Relaxed structures from a DFT study of CH3NCCH2 adsorbed on Si-terminated IrSi(011) (axes b < a < c)

They can include metastable forms and reference structures, such as a clean host or a free molecule. Learned potentials proposed many of the starting structures, and made any amorphous part.

A slab (C3H5Ir48NSi48), relaxed in rev-vdW-DF2 with the first 48 atoms held:
105
Lattice="13.176 0 0 -5.5698 11.9409 0 0 0 25" pbc="T T F"
Si 6.923 2.416 6
Si -0.296 2.818 6
Si 2.237 5.401 6
Si 8.194 5.803 6
Si -2.449 8.386 6
Si 3.507 8.788 6
Si 6.04 11.371 6
Si -1.179 11.774 6
Ir 0.398 0.6 6.788
Ir 4.62 2.107 6.788
Ir 8.888 3.585 6.788
Ir -0.066 5.092 6.788
Ir 4.201 6.571 6.788
Ir 8.423 8.078 6.788
Ir -0.485 9.556 6.788
Ir 3.737 11.063 6.788
Ir 6.696 0.194 7.05
Ir 10.963 1.672 7.05
Ir 2.009 3.179 7.05
Ir 6.277 4.657 7.05
Ir -2.677 6.164 7.05
Ir 1.59 7.643 7.05
Ir 5.812 9.15 7.05
Ir -3.096 10.628 7.05
Si 2.703 0.961 7.837
Si 8.66 1.364 7.837
Si 11.193 3.947 7.837
Si 3.973 4.349 7.837
Si 6.506 6.932 7.837
Si -0.713 7.334 7.837
Si 1.82 9.917 7.837
Si 7.777 10.319 7.837
Si 12.434 0.724 8.916
Si 5.215 1.126 8.916
Si 7.747 3.709 8.916
Si 0.528 4.111 8.916
Si 3.061 6.694 8.916
Si 9.018 7.096 8.916
Si -1.625 9.68 8.916
Si 4.331 10.082 8.916
Ir 10.131 0.415 9.704
Ir 1.222 1.894 9.704
Ir 5.444 3.401 9.704
Ir 9.712 4.879 9.704
Ir 0.758 6.386 9.704
Ir 5.025 7.864 9.704
Ir -3.929 9.371 9.704
Ir 0.339 10.849 9.704
Ir -1.37 2.973 9.907
Ir 2.837 4.488 9.911
Ir 7.112 5.956 9.908
Ir -1.851 7.47 9.912
Ir 2.424 8.935 9.911
Ir 6.637 10.458 9.907
Ir -2.258 11.931 9.911
Ir 7.52 1.506 9.958
Si 3.508 2.27 10.733
Si 9.545 2.639 10.706
Si -1.175 5.255 10.745
Si 4.82 5.629 10.741
Si 7.318 8.235 10.732
Si 0.137 8.612 10.736
Si 2.636 11.231 10.69
Si -4.561 11.608 10.731
Si 0.092 2.125 11.882
Si 6.108 2.487 11.859
Si 8.592 5.12 11.88
Si 1.44 5.457 11.886
Si 3.895 8.068 11.875
Si -3.252 8.437 11.877
Si -0.77 11.055 11.892
Si 5.225 11.451 11.894
Ir 6.82 0.272 12.631
Ir 10.963 1.819 12.591
Ir 2.153 3.245 12.584
Ir 6.288 4.815 12.587
Ir -2.536 6.23 12.598
Ir 1.587 7.79 12.591
Ir 5.948 9.223 12.55
Ir -3.091 10.786 12.56
Ir 8.356 2.842 12.688
Ir 3.297 10.272 12.682
Ir 4.186 1.324 12.79
Ir -0.501 4.309 12.797
Ir 3.682 5.842 12.803
Ir 7.986 7.302 12.802
Ir -1.019 8.819 12.766
Ir 7.476 11.816 12.792
Si 1.847 1.031 13.405
Si 4.404 3.605 13.413
Si 10.32 3.999 13.404
Si -0.282 6.586 13.423
Si 5.657 7.011 13.408
Si 8.202 9.584 13.4
Si 0.969 9.936 13.503
Si 9.118 0.607 13.594
C 7.024 0.041 14.66
N 1.053 10.788 15.106
C 8.068 0.827 15.312
H 7.899 1.913 15.318
H 8.447 0.459 16.276
C 1.32 10.256 16.438
H 2.365 9.917 16.529
H 0.658 9.396 16.606
H 1.116 11.018 17.202

A slab (C3H5Ir48NSi48), relaxed in rev-vdW-DF2 with the first 48 atoms held:
105
Lattice="13.176 0 0 -5.5698 11.9409 0 0 0 25" pbc="T T F"
Si 6.923 2.416 6
Si -0.296 2.818 6
Si 2.237 5.401 6
Si 8.194 5.803 6
Si -2.449 8.386 6
Si 3.507 8.788 6
Si 6.04 11.371 6
Si -1.179 11.774 6
Ir 0.398 0.6 6.788
Ir 4.62 2.107 6.788
Ir 8.888 3.585 6.788
Ir -0.066 5.092 6.788
Ir 4.201 6.571 6.788
Ir 8.423 8.078 6.788
Ir -0.485 9.556 6.788
Ir 3.737 11.063 6.788
Ir 6.696 0.194 7.05
Ir 10.963 1.672 7.05
Ir 2.009 3.179 7.05
Ir 6.277 4.657 7.05
Ir -2.677 6.164 7.05
Ir 1.59 7.643 7.05
Ir 5.812 9.15 7.05
Ir -3.096 10.628 7.05
Si 2.703 0.961 7.837
Si 8.66 1.364 7.837
Si 11.193 3.947 7.837
Si 3.973 4.349 7.837
Si 6.506 6.932 7.837
Si -0.713 7.334 7.837
Si 1.82 9.917 7.837
Si 7.777 10.319 7.837
Si 12.434 0.724 8.916
Si 5.215 1.126 8.916
Si 7.747 3.709 8.916
Si 0.528 4.111 8.916
Si 3.061 6.694 8.916
Si 9.018 7.096 8.916
Si -1.625 9.68 8.916
Si 4.331 10.082 8.916
Ir 10.131 0.415 9.704
Ir 1.222 1.894 9.704
Ir 5.444 3.401 9.704
Ir 9.712 4.879 9.704
Ir 0.758 6.386 9.704
Ir 5.025 7.864 9.704
Ir -3.929 9.371 9.704
Ir 0.339 10.849 9.704
Ir 7.523 1.5 9.91
Ir 11.794 2.958 9.903
Ir 2.836 4.489 9.906
Ir 7.115 5.961 9.914
Ir -1.851 7.478 9.95
Ir 2.432 8.944 9.91
Ir 6.64 10.46 9.911
Ir -2.261 11.926 9.909
Si 3.514 2.266 10.731
Si 9.511 2.641 10.743
Si -1.169 5.254 10.684
Si 4.814 5.637 10.735
Si 7.31 8.244 10.73
Si 0.17 8.609 10.716
Si 2.628 11.228 10.745
Si -4.552 11.6 10.743
Si 0.09 2.095 11.875
Si 6.128 2.473 11.879
Si 8.611 5.077 11.898
Si 1.423 5.482 11.894
Si 3.897 8.099 11.883
Si -3.264 8.465 11.858
Si -0.775 11.1 11.88
Si 5.246 11.437 11.889
Ir 2.139 3.255 12.547
Ir 6.838 0.267 12.603
Ir 10.962 1.821 12.603
Ir 6.285 4.818 12.57
Ir -2.554 6.253 12.608
Ir 1.595 7.798 12.61
Ir 5.957 9.22 12.582
Ir -3.08 10.789 12.589
Ir -0.523 4.289 12.681
Ir -1.017 8.824 12.704
Ir 4.183 1.339 12.802
Ir 8.358 2.852 12.771
Ir 3.672 5.849 12.797
Ir 7.987 7.295 12.782
Ir 3.303 10.284 12.796
Ir 7.489 11.811 12.809
Si 9.093 0.618 13.423
Si 1.855 1.044 13.411
Si 4.399 3.618 13.399
Si 5.652 7.006 13.405
Si 8.209 9.574 13.412
Si 0.949 9.978 13.41
Si -0.272 6.595 13.505
Si 10.353 3.97 13.574
C -2.352 6.037 14.648
N -1.165 6.436 15.111
H 8.932 5.153 15.186
C 10.017 5.002 15.268
H 10.318 4.611 16.249
C -0.656 6.135 16.446
H -0.272 5.102 16.496
H 0.167 6.826 16.668
H -1.446 6.265 17.197

A slab (C3H5Ir48NSi48), relaxed in rev-vdW-DF2 with the first 48 atoms held:
105
Lattice="13.176 0 0 -5.5698 11.9409 0 0 0 25" pbc="T T F"
Si 6.923 2.416 6
Si -0.296 2.818 6
Si 2.237 5.401 6
Si 8.194 5.803 6
Si -2.449 8.386 6
Si 3.507 8.788 6
Si 6.04 11.371 6
Si -1.179 11.774 6
Ir 0.398 0.6 6.788
Ir 4.62 2.107 6.788
Ir 8.888 3.585 6.788
Ir -0.066 5.092 6.788
Ir 4.201 6.571 6.788
Ir 8.423 8.078 6.788
Ir -0.485 9.556 6.788
Ir 3.737 11.063 6.788
Ir 6.696 0.194 7.05
Ir 10.963 1.672 7.05
Ir 2.009 3.179 7.05
Ir 6.277 4.657 7.05
Ir -2.677 6.164 7.05
Ir 1.59 7.643 7.05
Ir 5.812 9.15 7.05
Ir -3.096 10.628 7.05
Si 2.703 0.961 7.837
Si 8.66 1.364 7.837
Si 11.193 3.947 7.837
Si 3.973 4.349 7.837
Si 6.506 6.932 7.837
Si -0.713 7.334 7.837
Si 1.82 9.917 7.837
Si 7.777 10.319 7.837
Si 12.434 0.724 8.916
Si 5.215 1.126 8.916
Si 7.747 3.709 8.916
Si 0.528 4.111 8.916
Si 3.061 6.694 8.916
Si 9.018 7.096 8.916
Si -1.625 9.68 8.916
Si 4.331 10.082 8.916
Ir 10.131 0.415 9.704
Ir 1.222 1.894 9.704
Ir 5.444 3.401 9.704
Ir 9.712 4.879 9.704
Ir 0.758 6.386 9.704
Ir 5.025 7.864 9.704
Ir -3.929 9.371 9.704
Ir 0.339 10.849 9.704
Ir 7.52 1.504 9.913
Ir -1.378 2.973 9.911
Ir 2.852 4.504 9.934
Ir 7.109 5.961 9.907
Ir -1.854 7.473 9.91
Ir 6.644 10.46 9.917
Ir -2.257 11.937 9.914
Ir 2.425 8.948 9.959
Si 3.508 2.276 10.75
Si 9.505 2.651 10.742
Si -1.184 5.267 10.72
Si 7.321 8.239 10.744
Si 0.127 8.625 10.723
Si 2.622 11.245 10.737
Si -4.55 11.605 10.741
Si 4.807 5.647 10.773
Si 0.112 2.12 11.872
Si 6.123 2.497 11.885
Si 8.591 5.119 11.879
Si 1.433 5.479 11.869
Si 3.935 8.105 11.872
Si -3.219 8.465 11.878
Si -0.766 11.096 11.881
Si 5.258 11.451 11.883
Ir 6.839 0.288 12.601
Ir 10.973 1.844 12.59
Ir 2.149 3.273 12.595
Ir 6.274 4.841 12.567
Ir -2.534 6.236 12.594
Ir 5.976 9.24 12.601
Ir -3.062 10.805 12.58
Ir -0.506 4.3 12.728
Ir 1.663 7.774 12.664
Ir 4.191 1.35 12.814
Ir 8.361 2.877 12.793
Ir 8.025 7.319 12.809
Ir -0.979 8.814 12.777
Ir 3.308 10.295 12.776
Ir 7.499 11.831 12.803
Ir 3.693 5.877 13.049
Si 9.099 0.631 13.405
Si 1.862 1.056 13.428
Si 10.345 4.034 13.419
Si 5.735 7.027 13.387
Si 8.237 9.603 13.413
Si 0.957 10.017 13.419
Si 4.4 3.627 13.452
Si -0.348 6.58 13.525
C 1.802 6.994 14.549
N 0.652 6.497 15.022
C 3.11 6.733 15.068
H 3.737 7.624 15.181
H 3.197 6.039 15.912
H 1.026 4.676 16.034
C 0.545 5.653 16.208
H -0.518 5.488 16.427
H 1.017 6.144 17.07

A slab (C3H5Ir48NSi48), relaxed in rev-vdW-DF2 with the first 48 atoms held:
105
Lattice="13.176 0 0 -5.5698 11.9409 0 0 0 25" pbc="T T F"
Si 6.923 2.416 6
Si -0.296 2.818 6
Si 2.237 5.401 6
Si 8.194 5.803 6
Si -2.449 8.386 6
Si 3.507 8.788 6
Si 6.04 11.371 6
Si -1.179 11.774 6
Ir 0.398 0.6 6.788
Ir 4.62 2.107 6.788
Ir 8.888 3.585 6.788
Ir -0.066 5.092 6.788
Ir 4.201 6.571 6.788
Ir 8.423 8.078 6.788
Ir -0.485 9.556 6.788
Ir 3.737 11.063 6.788
Ir 6.696 0.194 7.05
Ir 10.963 1.672 7.05
Ir 2.009 3.179 7.05
Ir 6.277 4.657 7.05
Ir -2.677 6.164 7.05
Ir 1.59 7.643 7.05
Ir 5.812 9.15 7.05
Ir -3.096 10.628 7.05
Si 2.703 0.961 7.837
Si 8.66 1.364 7.837
Si 11.193 3.947 7.837
Si 3.973 4.349 7.837
Si 6.506 6.932 7.837
Si -0.713 7.334 7.837
Si 1.82 9.917 7.837
Si 7.777 10.319 7.837
Si 12.434 0.724 8.916
Si 5.215 1.126 8.916
Si 7.747 3.709 8.916
Si 0.528 4.111 8.916
Si 3.061 6.694 8.916
Si 9.018 7.096 8.916
Si -1.625 9.68 8.916
Si 4.331 10.082 8.916
Ir 10.131 0.415 9.704
Ir 1.222 1.894 9.704
Ir 5.444 3.401 9.704
Ir 9.712 4.879 9.704
Ir 0.758 6.386 9.704
Ir 5.025 7.864 9.704
Ir -3.929 9.371 9.704
Ir 0.339 10.849 9.704
Ir 7.521 1.5 9.902
Ir -1.381 2.974 9.912
Ir 2.832 4.482 9.911
Ir 7.109 5.954 9.91
Ir 2.449 8.95 9.875
Ir 6.635 10.456 9.909
Ir -2.26 11.924 9.905
Ir -1.834 7.512 9.98
Si 0.185 8.633 10.641
Si 3.51 2.262 10.723
Si 9.502 2.64 10.737
Si -1.17 5.239 10.741
Si 4.815 5.628 10.723
Si 7.293 8.237 10.724
Si 2.628 11.223 10.727
Si -4.561 11.605 10.726
Si 0.072 2.093 11.882
Si 6.107 2.437 11.874
Si 8.543 5.053 11.884
Si 1.396 5.415 11.904
Si 3.881 8.054 11.865
Si -3.349 8.378 11.863
Si -0.789 10.999 11.908
Si 5.223 11.411 11.883
Ir 1.546 7.762 12.411
Ir 6.82 0.217 12.539
Ir -2.588 6.15 12.514
Ir -3.125 10.733 12.54
Ir 10.944 1.802 12.579
Ir 2.135 3.21 12.566
Ir 6.244 4.777 12.571
Ir 5.923 9.192 12.573
Ir -1.126 8.671 12.675
Ir 4.169 1.27 12.766
Ir 8.331 2.814 12.781
Ir -0.52 4.281 12.811
Ir 3.642 5.811 12.763
Ir 7.935 7.252 12.776
Ir 3.281 10.231 12.77
Ir 7.461 11.786 12.781
Si 9.054 0.573 13.407
Si 1.84 0.991 13.387
Si 4.378 3.56 13.4
Si 10.301 3.987 13.428
Si 5.605 6.975 13.414
Si 8.166 9.543 13.414
Si -0.326 6.545 13.521
Si 0.994 9.909 13.491
C -0.649 8.664 14.683
N -0.434 7.421 15.131
C -0.012 9.841 15.229
H -0.599 10.766 15.156
H 0.544 9.756 16.172
C 0.155 7.099 16.427
H 1.251 7.221 16.4
H -0.075 6.052 16.663
H -0.263 7.744 17.211

A slab (C3H5Ir48NSi48), relaxed in rev-vdW-DF2 with the first 48 atoms held:
105
Lattice="13.176 0 0 -5.5698 11.9409 0 0 0 25" pbc="T T F"
Si 6.923 2.416 6
Si -0.296 2.818 6
Si 2.237 5.401 6
Si 8.194 5.803 6
Si -2.449 8.386 6
Si 3.507 8.788 6
Si 6.04 11.371 6
Si -1.179 11.774 6
Ir 0.398 0.6 6.788
Ir 4.62 2.107 6.788
Ir 8.888 3.585 6.788
Ir -0.066 5.092 6.788
Ir 4.201 6.571 6.788
Ir 8.423 8.078 6.788
Ir -0.485 9.556 6.788
Ir 3.737 11.063 6.788
Ir 6.696 0.194 7.05
Ir 10.963 1.672 7.05
Ir 2.009 3.179 7.05
Ir 6.277 4.657 7.05
Ir -2.677 6.164 7.05
Ir 1.59 7.643 7.05
Ir 5.812 9.15 7.05
Ir -3.096 10.628 7.05
Si 2.703 0.961 7.837
Si 8.66 1.364 7.837
Si 11.193 3.947 7.837
Si 3.973 4.349 7.837
Si 6.506 6.932 7.837
Si -0.713 7.334 7.837
Si 1.82 9.917 7.837
Si 7.777 10.319 7.837
Si 12.434 0.724 8.916
Si 5.215 1.126 8.916
Si 7.747 3.709 8.916
Si 0.528 4.111 8.916
Si 3.061 6.694 8.916
Si 9.018 7.096 8.916
Si -1.625 9.68 8.916
Si 4.331 10.082 8.916
Ir 10.131 0.415 9.704
Ir 1.222 1.894 9.704
Ir 5.444 3.401 9.704
Ir 9.712 4.879 9.704
Ir 0.758 6.386 9.704
Ir 5.025 7.864 9.704
Ir -3.929 9.371 9.704
Ir 0.339 10.849 9.704
Ir -1.374 2.969 9.911
Ir 2.833 4.505 9.902
Ir 7.113 5.962 9.897
Ir -1.851 7.473 9.914
Ir 2.424 8.945 9.904
Ir 6.645 10.458 9.918
Ir 3.339 0.034 9.995
Ir 7.52 1.48 9.991
Si 3.495 2.333 10.695
Si 9.527 2.648 10.729
Si -1.176 5.253 10.734
Si 4.815 5.646 10.729
Si 7.312 8.239 10.736
Si 0.137 8.604 10.721
Si 2.635 11.208 10.761
Si -4.545 11.594 10.754
Si 0.108 2.101 11.882
Si 6.108 2.459 11.856
Si 8.586 5.095 11.871
Si 1.437 5.416 11.876
Si 3.909 8.097 11.88
Si -3.254 8.439 11.888
Si -0.757 10.997 11.862
Si 5.254 11.436 11.878
Ir 6.271 4.806 12.511
Ir 1.609 7.751 12.544
Ir 10.977 1.829 12.584
Ir 2.177 3.209 12.565
Ir -2.537 6.222 12.579
Ir 5.947 9.217 12.587
Ir -3.098 10.735 12.621
Ir 4.155 1.176 12.72
Ir 8.356 2.846 12.759
Ir -0.505 4.284 12.781
Ir 3.668 5.829 12.789
Ir 7.974 7.273 12.784
Ir -0.993 8.787 12.795
Ir 3.307 10.295 12.827
Ir 7.484 11.808 12.802
Ir 6.78 0.276 12.867
Si 9.126 0.633 13.432
Si 10.319 4.014 13.411
Si -0.274 6.551 13.412
Si 5.649 6.979 13.407
Si 8.201 9.549 13.418
Si 1.009 9.893 13.372
Si 1.839 1.03 13.457
Si 4.365 3.643 13.482
C 5.038 1.52 14.508
C 5.953 0.483 14.933
N 4.976 2.773 14.954
H -0.132 11.487 15.187
H 6.696 0.755 15.694
H 6.824 3.357 15.806
C 5.756 3.287 16.078
H 5.393 4.291 16.328
H 5.64 2.633 16.953
